Relaxed crystal structures

Na3Os5Pb2 (P4/nmm), relaxed in r2SCAN:
{"group": "P4/nmm", "origin": 2, "cell": {"a": 3.875, "c": 32.842}, "sites": [["Na", "2c", 0.25, 0.25, 0.2205], ["Na", "2c", 0.25, 0.25, 0.3385], ["Na", "2c", 0.25, 0.25, 0.5856], ["Os", "2a", 0.75, 0.25, 0], ["Os", "2c", 0.25, 0.25, 0.0613], ["Os", "2c", 0.25, 0.25, 0.9426], ["Os", "4f", 0.75, 0.25, 0.1129], ["Pb", "2c", 0.25, 0.25, 0.4729], ["Pb", "2c", 0.25, 0.25, 0.8235]]}

Na3Os5Pb2 (P-3m1), relaxed in r2SCAN:
{"group": "P-3m1", "cell": {"a": 5.479, "c": 66.478}, "sites": [["Os", "2d", "1/3", "2/3", 0.0161], ["Os", "6i", 0.8333, 0.1667, 0.0162], ["Os", "2d", "2/3", "1/3", 0.0486], ["Os", "6i", 0.1668, 0.8332, 0.0486], ["Os", "2d", "1/3", "2/3", 0.0814], ["Os", "6i", 0.8342, 0.1658, 0.0815], ["Os", "2d", "2/3", "1/3", 0.1134], ["Os", "6i", 0.1677, 0.8323, 0.1139], ["Os", "2d", "1/3", "2/3", 0.1451], ["Os", "6i", 0.8342, 0.1658, 0.1452], ["Pb", "2c", 0, 0, 0.1821], ["Pb", "2d", "2/3", "1/3", 0.182], ["Na", "2d", "1/3", "2/3", 0.2046], ["Na", "2c", 0, 0, 0.2327], ["Pb", "2d", "2/3", "1/3", 0.2293], ["Na", "2d", "1/3", "2/3", 0.255], ["Pb", "2c", 0, 0, 0.2823], ["Na", "2d", "2/3", "1/3", 0.282], ["Na", "2d", "1/3", "2/3", 0.307], ["Pb", "2c", 0, 0, 0.3273], ["Na", "2d", "2/3", "1/3", 0.3393], ["Na", "2d", "1/3", "2/3", 0.3578], ["Na", "2c", 0, 0, 0.3763], ["Pb", "2d", "2/3", "1/3", 0.3921], ["Na", "2d", "1/3", "2/3", 0.408], ["Na", "2c", 0, 0, 0.4273], ["Pb", "2d", "2/3", "1/3", 0.4388], ["Na", "2d", "1/3", "2/3", 0.459], ["Pb", "2c", 0, 0, 0.4771], ["Na", "2d", "2/3", "1/3", 0.4885]]}

Na3Os5Pb2 (P2/m), relaxed in r2SCAN:
{"group": "P2/m", "cell": {"a": 4.754, "b": 5.439, "c": 67.721, "beta": 90.9}, "sites": [["Os", "2m", 0.3371, 0, 0.0159], ["Os", "2n", 0.3372, 0.5, 0.0159], ["Os", "4o", 0.8369, 0.2501, 0.0159], ["Os", "2m", 0.6763, 0, 0.0477], ["Os", "2n", 0.6765, 0.5, 0.0477], ["Os", "4o", 0.1763, 0.2501, 0.0477], ["Os", "2m", 0.3517, 0, 0.08], ["Os", "2n", 0.3515, 0.5, 0.08], ["Os", "4o", 0.851, 0.2501, 0.08], ["Os", "2m", 0.692, 0, 0.1119], ["Os", "2n", 0.69, 0.5, 0.1118], ["Os", "4o", 0.1911, 0.2503, 0.1116], ["Os", "2m", 0.3662, 0, 0.1425], ["Os", "2n", 0.3657, 0.5, 0.1425], ["Os", "4o", 0.8679, 0.2497, 0.1429], ["Pb", "2m", 0.0802, 0, 0.1792], ["Pb", "2n", 0.6534, 0.5, 0.1787], ["Pb", "2m", 0.6702, 0, 0.2182], ["Na", "2n", 0.1707, 0.5, 0.2114], ["Na", "2m", 0.1872, 0, 0.2513], ["Na", "2n", 0.6899, 0.5, 0.2499], ["Na", "2m", 0.7007, 0, 0.286], ["Pb", "2n", 0.2031, 0.5, 0.2862], ["Na", "2m", 0.2085, 0, 0.3157], ["Pb", "2n", 0.7103, 0.5, 0.3175], ["Na", "2m", 0.7169, 0, 0.3509], ["Na", "2n", 0.217, 0.5, 0.3505], ["Pb", "2m", 0.2241, 0, 0.3845], ["Na", "2n", 0.7243, 0.5, 0.3856], ["Pb", "2m", 0.7309, 0, 0.4162], ["Na", "2n", 0.2308, 0.5, 0.4149], ["Na", "2m", 0.2386, 0, 0.45], ["Na", "2n", 0.7386, 0.5, 0.4503], ["Na", "2m", 0.7467, 0, 0.4854], ["Pb", "2n", 0.2464, 0.5, 0.4841]]}

Na3Os5Pb2 (P21/m), relaxed in r2SCAN:
{"group": "P2_1/m", "cell": {"a": 4.77, "b": 4.351, "c": 80.511, "beta": 89.19}, "sites": [["Os", "2e", 0.0817, 0.25, 0.0085], ["Os", "2e", 0.4143, 0.75, 0.0085], ["Os", "2e", 0.5779, 0.25, 0.0254], ["Os", "2e", 0.9101, 0.75, 0.0254], ["Os", "2e", 0.0738, 0.25, 0.0423], ["Os", "2e", 0.4061, 0.75, 0.0424], ["Os", "2e", 0.57, 0.25, 0.0593], ["Os", "2e", 0.9019, 0.75, 0.0593], ["Os", "2e", 0.0659, 0.25, 0.0762], ["Os", "2e", 0.3981, 0.75, 0.0762], ["Os", "2e", 0.5613, 0.25, 0.0932], ["Os", "2e", 0.8943, 0.75, 0.0931], ["Os", "2e", 0.0579, 0.25, 0.1102], ["Os", "2e", 0.3901, 0.75, 0.1103], ["Os", "2e", 0.5529, 0.25, 0.127], ["Os", "2e", 0.8862, 0.75, 0.1268], ["Os", "2e", 0.054, 0.25, 0.1436], ["Os", "2e", 0.3791, 0.75, 0.1438], ["Os", "2e", 0.5403, 0.25, 0.1603], ["Os", "2e", 0.8806, 0.75, 0.1599], ["Pb", "2e", -0.0006, 0.25, 0.1832], ["Pb", "2e", 0.4693, 0.75, 0.1857], ["Pb", "2e", 0.5621, 0.25, 0.2306], ["Na", "2e", 0.0574, 0.75, 0.2186], ["Na", "2e", 0.0564, 0.25, 0.2588], ["Na", "2e", 0.5563, 0.75, 0.2599], ["Na", "2e", 0.5486, 0.25, 0.2925], ["Pb", "2e", 0.0485, 0.75, 0.2934], ["Na", "2e", 0.0409, 0.25, 0.3227], ["Pb", "2e", 0.5409, 0.75, 0.3225], ["Na", "2e", 0.5331, 0.25, 0.3551], ["Na", "2e", 0.0327, 0.75, 0.3572], ["Pb", "2e", 0.0255, 0.25, 0.3882], ["Na", "2e", 0.5252, 0.75, 0.3901], ["Pb", "2e", 0.5185, 0.25, 0.4204], ["Na", "2e", 0.0188, 0.75, 0.4184], ["Na", "2e", 0.0112, 0.25, 0.4521], ["Na", "2e", 0.511, 0.75, 0.4525], ["Na", "2e", 0.5034, 0.25, 0.4856], ["Pb", "2e", 0.0036, 0.75, 0.4851]]}

Na3Os5Pb2 (P-3), relaxed in r2SCAN:
{"group": "P-3", "cell": {"a": 4.744, "c": 73.232}, "sites": [["Os", "6g", 0.3333, -0.0001, 0.0146], ["Os", "6g", 0.6667, 0, 0.0441], ["Os", "6g", 0.3333, 0.0002, 0.0739], ["Os", "6g", 0.6661, -0.0007, 0.1032], ["Os", "6g", 0.3339, 0.0006, 0.1318], ["Pb", "2d", "1/3", "2/3", 0.1633], ["Na", "2d", "2/3", "1/3", 0.1779], ["Na", "2d", "1/3", "2/3", 0.2084], ["Pb", "2d", "2/3", "1/3", 0.2325], ["Na", "2d", "1/3", "2/3", 0.2537], ["Pb", "2d", "2/3", "1/3", 0.2752], ["Na", "2d", "1/3", "2/3", 0.2985], ["Na", "2d", "2/3", "1/3", 0.3239], ["Pb", "2d", "1/3", "2/3", 0.3472], ["Na", "2d", "2/3", "1/3", 0.3688], ["Pb", "2d", "1/3", "2/3", 0.3898], ["Na", "2d", "2/3", "1/3", 0.4145], ["Na", "2d", "1/3", "2/3", 0.44], ["Pb", "2d", "2/3", "1/3", 0.463], ["Na", "2d", "1/3", "2/3", 0.4877]]}

Na3Os5Pb2 (P-3m1), relaxed in r2SCAN:
{"group": "P-3m1", "cell": {"a": 5.243, "c": 9.598}, "sites": [["Os", "3e", 0.5, 0, 0], ["Os", "2d", "1/3", "2/3", 0.2137], ["Pb", "2c", 0, 0, 0.1868], ["Na", "2d", "2/3", "1/3", 0.3068], ["Na", "1b", 0, 0, 0.5]]}

Na3Os5Pb2 (P-3m1), relaxed in r2SCAN:
{"group": "P-3m1", "cell": {"a": 5.462, "c": 68.046}, "sites": [["Os", "2d", "1/3", "2/3", 0.0158], ["Os", "6i", 0.8335, 0.1665, 0.0158], ["Os", "2d", "2/3", "1/3", 0.0475], ["Os", "6i", 0.1666, 0.8334, 0.0476], ["Os", "2d", "1/3", "2/3", 0.0798], ["Os", "6i", 0.8334, 0.1666, 0.0797], ["Os", "2d", "2/3", "1/3", 0.1112], ["Os", "6i", 0.1669, 0.8331, 0.1114], ["Os", "2d", "1/3", "2/3", 0.142], ["Os", "6i", 0.8341, 0.1659, 0.1421], ["Pb", "2c", 0, 0, 0.1772], ["Pb", "2c", 0, 0, 0.2248], ["Na", "2c", 0, 0, 0.2739], ["Na", "2c", 0, 0, 0.3247], ["Na", "2c", 0, 0, 0.3756], ["Na", "2c", 0, 0, 0.4253], ["Pb", "2c", 0, 0, 0.4755], ["Na", "2d", "1/3", "2/3", 0.2012], ["Pb", "2d", "1/3", "2/3", 0.2521], ["Pb", "2d", "1/3", "2/3", 0.3007], ["Pb", "2d", "1/3", "2/3", 0.3453], ["Na", "2d", "1/3", "2/3", 0.3964], ["Na", "2d", "1/3", "2/3", 0.4558], ["Na", "2d", "2/3", "1/3", 0.1816], ["Na", "2d", "2/3", "1/3", 0.2392], ["Na", "2d", "2/3", "1/3", 0.2994], ["Na", "2d", "2/3", "1/3", 0.3546], ["Pb", "2d", "2/3", "1/3", 0.402], ["Pb", "2d", "2/3", "1/3", 0.4464], ["Na", "2d", "2/3", "1/3", 0.4928]]}

Na3Os5Pb2 (P-3m1), relaxed in r2SCAN:
{"group": "P-3m1", "cell": {"a": 5.472, "c": 67.16}, "sites": [["Os", "2d", "1/3", "2/3", 0.016], ["Os", "6i", 0.8333, 0.1667, 0.016], ["Os", "2d", "2/3", "1/3", 0.0482], ["Os", "6i", 0.1667, 0.8333, 0.0482], ["Os", "2d", "1/3", "2/3", 0.0807], ["Os", "6i", 0.8335, 0.1665, 0.0807], ["Os", "2d", "2/3", "1/3", 0.1127], ["Os", "6i", 0.1669, 0.8331, 0.1127], ["Os", "2d", "1/3", "2/3", 0.1437], ["Os", "6i", 0.834, 0.166, 0.1439], ["Pb", "2c", 0, 0, 0.1814], ["Na", "2c", 0, 0, 0.2303], ["Na", "2c", 0, 0, 0.2865], ["Na", "2c", 0, 0, 0.3376], ["Pb", "2c", 0, 0, 0.3856], ["Pb", "2c", 0, 0, 0.4297], ["Na", "2c", 0, 0, 0.4765], ["Pb", "2d", "2/3", "1/3", 0.1811], ["Na", "2d", "2/3", "1/3", 0.228], ["Pb", "2d", "2/3", "1/3", 0.2768], ["Pb", "2d", "2/3", "1/3", 0.3226], ["Na", "2d", "2/3", "1/3", 0.3768], ["Na", "2d", "2/3", "1/3", 0.4369], ["Pb", "2d", "2/3", "1/3", 0.4908], ["Pb", "2d", "1/3", "2/3", 0.2071], ["Na", "2d", "1/3", "2/3", 0.2569], ["Na", "2d", "1/3", "2/3", 0.306], ["Na", "2d", "1/3", "2/3", 0.3565], ["Na", "2d", "1/3", "2/3", 0.4074], ["Na", "2d", "1/3", "2/3", 0.4587]]}

Na3Os5Pb2 (P3m1), relaxed in r2SCAN:
{"group": "P3m1", "cell": {"a": 5.479, "c": 66.718}, "sites": [["Os", "1b", "1/3", "2/3", 0.0161], ["Os", "3d", 0.8333, 0.1667, 0.0161], ["Os", "1c", "2/3", "1/3", 0.0485], ["Os", "3d", 0.1668, 0.8332, 0.0484], ["Os", "1b", "1/3", "2/3", 0.0811], ["Os", "3d", 0.8341, 0.1659, 0.0812], ["Os", "1c", "2/3", "1/3", 0.1131], ["Os", "3d", 0.1676, 0.8324, 0.1135], ["Os", "1b", "1/3", "2/3", 0.1446], ["Os", "3d", 0.8342, 0.1658, 0.1447], ["Os", "1c", "2/3", "1/3", 0.984], ["Os", "3d", 0.1667, 0.8333, 0.9839], ["Os", "1b", "1/3", "2/3", 0.9516], ["Os", "3d", 0.8332, 0.1668, 0.9516], ["Os", "1c", "2/3", "1/3", 0.919], ["Os", "3d", 0.1658, 0.8342, 0.9188], ["Os", "1b", "1/3", "2/3", 0.887], ["Os", "3d", 0.8323, 0.1677, 0.8865], ["Os", "1c", "2/3", "1/3", 0.8554], ["Os", "3d", 0.1659, 0.8341, 0.8553], ["Pb", "1a", 0, 0, 0.1815], ["Na", "1a", 0, 0, 0.2321], ["Pb", "1a", 0, 0, 0.2811], ["Pb", "1a", 0, 0, 0.3261], ["Na", "1a", 0, 0, 0.3781], ["Na", "1a", 0, 0, 0.4383], ["Pb", "1a", 0, 0, 0.4908], ["Pb", "1a", 0, 0, 0.5364], ["Na", "1a", 0, 0, 0.5818], ["Na", "1a", 0, 0, 0.6268], ["Pb", "1a", 0, 0, 0.6736], ["Pb", "1a", 0, 0, 0.7184], ["Na", "1a", 0, 0, 0.7682], ["Pb", "1a", 0, 0, 0.8186], ["Pb", "1c", "2/3", "1/3", 0.1814], ["Pb", "1c", "2/3", "1/3", 0.2285], ["Na", "1c", "2/3", "1/3", 0.2817], ["Na", "1c", "2/3", "1/3", 0.3379], ["Pb", "1c", "2/3", "1/3", 0.3879], ["Pb", "1c", "2/3", "1/3", 0.4323], ["Na", "1c", "2/3", "1/3", 0.4809], ["Na", "1c", "2/3", "1/3", 0.5365], ["Na", "1c", "2/3", "1/3", 0.5918], ["Na", "1c", "2/3", "1/3", 0.6425], ["Na", "1c", "2/3", "1/3", 0.6939], ["Na", "1c", "2/3", "1/3", 0.746], ["Na", "1c", "2/3", "1/3", 0.7962], ["Na", "1b", "1/3", "2/3", 0.204], ["Na", "1b", "1/3", "2/3", 0.2544], ["Na", "1b", "1/3", "2/3", 0.3064], ["Na", "1b", "1/3", "2/3", 0.3577], ["Na", "1b", "1/3", "2/3", 0.409], ["Na", "1b", "1/3", "2/3", 0.4604], ["Na", "1b", "1/3", "2/3", 0.5105], ["Pb", "1b", "1/3", "2/3", 0.56], ["Pb", "1b", "1/3", "2/3", 0.608], ["Na", "1b", "1/3", "2/3", 0.663], ["Na", "1b", "1/3", "2/3", 0.72], ["Pb", "1b", "1/3", "2/3", 0.7717], ["Pb", "1b", "1/3", "2/3", 0.8187]]}

Na3Os5Pb2 (P21/c), relaxed in r2SCAN:
{"group": "P2_1/c", "cell": {"a": 68.926, "b": 5.455, "c": 4.763, "beta": 93.52}, "sites": [["Na", "4e", 0.0213, 0.0203, -0.2314], ["Na", "4e", 0.082, 0.0193, -0.1776], ["Na", "4e", 0.1238, 0.0188, 0.3592], ["Na", "4e", 0.1844, 0.0198, 0.4129], ["Na", "4e", 0.2262, 0.5224, 0.4497], ["Na", "4e", 0.2894, 0.5125, 0.5063], ["Os", "4e", 0.3597, 0.6282, 0.2901], ["Os", "4e", 0.3596, 0.1278, 0.2911], ["Os", "4e", 0.3902, 0.6247, -0.0124], ["Os", "4e", 0.3901, 0.124, -0.015], ["Os", "4e", 0.4213, 0.1253, 0.3467], ["Os", "4e", 0.4213, 0.6255, 0.3472], ["Os", "4e", 0.453, 0.1249, 0.0431], ["Os", "4e", 0.4531, 0.6248, 0.0432], ["Os", "4e", 0.4844, 0.1251, 0.4025], ["Os", "4e", 0.4844, 0.6249, 0.4024], ["Pb", "4e", 0.0518, 0.5532, -0.2044], ["Pb", "4e", 0.154, 0.5517, 0.3859], ["Pb", "4e", 0.2565, 0.0558, 0.4767], ["Pb", "4e", 0.3242, 0.4794, 0.0392]]}

Na3Os5Pb2 (P-1), no spin, relaxed in r2SCAN:
{"group": "P-1", "cell": {"a": 67.269, "b": 5.445, "c": 4.753, "alpha": 90.01, "beta": 90.73, "gamma": 90.11}, "sites": [["Os", "2i", 0.3566, 0.1218, 0.0552], ["Os", "2i", 0.3561, 0.3721, 0.5604], ["Os", "2i", 0.3565, 0.6217, 0.0585], ["Os", "2i", 0.3562, 0.872, 0.5606], ["Os", "2i", 0.3875, 0.1226, 0.3972], ["Os", "2i", 0.3876, 0.3729, 0.8957], ["Os", "2i", 0.3876, 0.6224, 0.3943], ["Os", "2i", 0.3876, 0.8719, 0.8958], ["Os", "2i", 0.4195, 0.1232, 0.0692], ["Os", "2i", 0.4195, 0.3734, 0.5688], ["Os", "2i", 0.4195, 0.623, 0.069], ["Os", "2i", 0.4195, 0.8729, 0.5687], ["Os", "2i", 0.452, 0.1238, 0.4072], ["Os", "2i", 0.4519, 0.3739, 0.9072], ["Os", "2i", 0.452, 0.6238, 0.4071], ["Os", "2i", 0.4519, 0.8737, 0.9072], ["Os", "2i", 0.4841, 0.1247, 0.0805], ["Os", "2i", 0.484, 0.3745, 0.5806], ["Os", "2i", 0.4841, 0.6246, 0.0807], ["Os", "2i", 0.484, 0.8747, 0.5806], ["Pb", "2i", 0.3203, 0.6219, 0.3339], ["Pb", "2i", 0.3203, 0.1205, 0.7602], ["Na", "2i", 0.2841, 0.125, 0.2929], ["Na", "2i", 0.286, 0.6024, 0.8058], ["Pb", "2i", 0.2521, 0.647, 0.2953], ["Pb", "2i", 0.2502, 1.0216, 0.7944], ["Na", "2i", 0.2184, 0.085, 0.2891], ["Na", "2i", 0.2185, 0.5384, 0.7893], ["Pb", "2i", 0.1815, 0.5094, 0.2829], ["Na", "2i", 0.1848, 0.0124, 0.7833], ["Na", "2i", 0.1505, 0.006, 0.2773], ["Na", "2i", 0.1497, 0.5068, 0.7772], ["Na", "2i", 0.1158, 0.5035, 0.2711], ["Pb", "2i", 0.1148, 0.0059, 0.771], ["Pb", "2i", 0.0835, 0.002, 0.2653], ["Na", "2i", 0.0856, 0.504, 0.7657], ["Na", "2i", 0.0499, 0.5014, 0.2592], ["Na", "2i", 0.0503, 0.0018, 0.7592], ["Na", "2i", 0.0147, 0.0004, 0.2527], ["Pb", "2i", 0.0159, 0.5007, 0.7529]]}
